Relaxed structures: Pnma PrScO3(100) on F-43m GaAs(110)

1 cell of PrScO3(100) on 2 of GaAs(110), with [001] along [001]; the film is strained by +0.7% and −0.6% in the plane and −0.2% along its normal. The learned potential PET-MAD placed the film on the substrate, for up to three pairs of terminations. DFT then relaxed up to 6 Å on each side of the interface, with the rest of the substrate held and the rest of the film rigid, and the same atoms of each slab alone.

The interface (24 As, 24 Ga, 42 O, 14 Pr and 14 Sc atoms), relaxed in r2SCAN+rVV10:
118
Lattice="0 5.6497 0 -7.9899 0 0 0 0 57.6" pbc="T T F"
As -4.003 1.229 7.24
As -0.008 1.229 7.24
Ga -6 2.421 7.91
Ga -2.005 2.421 7.91
Ga -3.996 0.015 9.394
Ga -0.001 0.015 9.394
As -5.995 4.246 9.494
As -2 4.246 9.494
As -3.996 1.387 11.46
As -0.001 1.387 11.46
Ga -5.992 2.811 11.491
Ga -1.998 2.811 11.491
Ga -3.995 0 13.473
Ga 0 0 13.473
As -5.992 4.237 13.473
As -1.998 4.237 13.473
As -3.995 1.412 15.47
As 0 1.412 15.47
Ga -5.992 2.825 15.47
Ga -1.998 2.825 15.47
Ga -3.995 0 17.468
Ga 0 0 17.468
As -5.992 4.237 17.468
As -1.998 4.237 17.468
As -3.995 1.412 19.465
As 0 1.412 19.465
Ga -5.992 2.825 19.465
Ga -1.998 2.825 19.465
Ga -3.995 0 21.463
Ga 0 0 21.463
As -5.992 4.237 21.463
As -1.998 4.237 21.463
As -3.995 1.412 23.46
As 0 1.412 23.46
Ga -5.992 2.825 23.46
Ga -1.998 2.825 23.46
As -5.99 4.244 25.448
As -1.995 4.227 25.465
Ga -3.985 5.647 25.459
Ga -0.004 5.647 25.459
Ga -5.988 2.816 27.427
As -7.983 1.413 27.455
As -3.992 1.413 27.455
Ga -1.993 2.819 27.472
Ga -7.909 5.542 29.36
Ga -4.058 5.541 29.361
As -5.986 4.026 29.512
As -1.991 4.118 29.539
O -7.799 0.747 31.064
O -4.156 0.747 31.064
Sc -7.9 2.531 32.087
Sc -4.046 2.532 32.087
Pr -1.98 5.551 32.139
O -1.979 2.181 32.363
Pr -5.975 5.402 32.404
O -5.973 3.02 32.503
O -3.614 4.239 33.238
O -0.342 4.24 33.234
O -7.65 1.382 33.782
O -4.294 1.383 33.781
Pr -1.982 2.635 34.687
O -5.972 4.874 34.807
Sc -7.957 5.375 34.994
Sc -3.99 5.379 34.996
O -1.977 0.279 35.081
Pr -5.974 2.516 35.125
O -3.543 3.716 36.13
O -0.416 3.707 36.123
O -7.554 0.871 36.678
O -4.383 0.894 36.674
Pr -1.975 5.341 37.533
O -5.989 3.136 37.624
Sc -7.972 2.575 37.836
Sc -3.976 2.575 37.835
O -1.967 2.02 38.049
Pr -5.979 5.46 38.134
O -3.568 4.26 38.991
O -0.394 4.284 38.988
O -7.566 1.435 39.575
O -4.395 1.457 39.578
Pr -1.984 2.639 40.435
O -5.962 4.846 40.518
Sc -7.971 5.402 40.731
Sc -3.975 5.402 40.73
O -1.994 0.312 40.943
Pr -5.969 2.515 41.032
O -3.559 3.694 41.889
O -0.391 3.719 41.894
O -7.554 0.871 42.472
O -4.383 0.894 42.468
Pr -1.975 5.341 43.328
O -5.989 3.136 43.418
Sc -7.972 2.575 43.63
Sc -3.976 2.575 43.629
O -1.967 2.02 43.843
Pr -5.979 5.46 43.929
O -3.568 4.26 44.786
O -0.394 4.284 44.782
O -7.566 1.435 45.37
O -4.395 1.457 45.373
Pr -1.987 2.63 46.229
O -5.98 4.865 46.412
Sc -3.969 5.431 46.552
Sc -0.003 5.43 46.553
O -1.988 0.316 46.755
Pr -5.981 2.477 46.846
O -3.59 3.688 47.657
O -0.382 3.688 47.658
O -7.586 0.945 48.271
O -4.375 0.947 48.268
O -5.981 2.965 49.324
Pr -1.985 5.439 49.273
Sc -3.888 2.746 49.38
Sc -0.085 2.744 49.382
Pr -5.98 5.303 49.621
O -1.986 2.07 49.716
O -3.868 4.529 50.322
O -0.105 4.528 50.323

The strained slab of Pnma PrScO3(100) alone (42 O, 14 Pr and 14 Sc atoms), relaxed in r2SCAN+rVV10:
70
Lattice="0 5.6497 0 -7.9899 0 0 0 0 33.6" pbc="T T F"
O -7.831 0.59 7.246
O -4.101 0.59 7.245
O -5.966 3.071 7.837
Pr -1.971 5.486 7.977
O -1.971 2.154 8.236
Sc -7.856 2.368 8.16
Sc -4.076 2.368 8.158
Pr -5.966 5.33 8.337
O -3.56 4.156 9.293
O -0.382 4.154 9.292
O -7.548 1.421 9.891
O -4.384 1.423 9.89
Pr -1.974 2.659 10.672
O -5.965 4.777 10.792
Sc -7.953 5.335 10.993
Sc -3.978 5.339 10.995
O -1.97 0.283 11.1
Pr -5.967 2.47 11.334
O -3.532 3.698 12.192
O -0.413 3.69 12.187
O -7.546 0.833 12.741
O -4.375 0.856 12.737
Pr -1.967 5.304 13.596
O -5.981 3.098 13.687
Sc -7.965 2.538 13.899
Sc -3.969 2.538 13.898
O -1.96 1.983 14.112
Pr -5.972 5.422 14.197
O -3.561 4.223 15.054
O -0.387 4.247 15.051
O -7.559 1.398 15.638
O -4.388 1.42 15.641
Pr -1.976 2.602 16.498
O -5.954 4.809 16.581
Sc -7.963 5.365 16.794
Sc -3.968 5.365 16.793
O -1.986 0.275 17.006
Pr -5.962 2.478 17.095
O -3.551 3.656 17.952
O -0.384 3.682 17.957
O -7.546 0.833 18.535
O -4.375 0.856 18.531
Pr -1.967 5.304 19.391
O -5.981 3.098 19.481
Sc -7.965 2.538 19.693
Sc -3.969 2.538 19.692
O -1.96 1.983 19.906
Pr -5.972 5.422 19.992
O -3.561 4.223 20.849
O -0.387 4.247 20.845
O -7.559 1.398 21.433
O -4.388 1.42 21.436
Pr -1.979 2.592 22.292
O -5.973 4.828 22.475
Sc -7.986 5.392 22.616
Sc -3.962 5.393 22.615
O -1.981 0.278 22.818
Pr -5.974 2.439 22.909
O -0.375 3.65 23.721
O -3.582 3.651 23.72
O -7.579 0.908 24.334
O -4.368 0.909 24.331
Pr -1.978 5.402 25.336
Sc -3.881 2.708 25.444
Sc -0.077 2.707 25.445
O -5.974 2.928 25.387
Pr -5.973 5.266 25.684
O -1.979 2.033 25.779
O -3.86 4.491 26.385
O -0.097 4.49 26.387
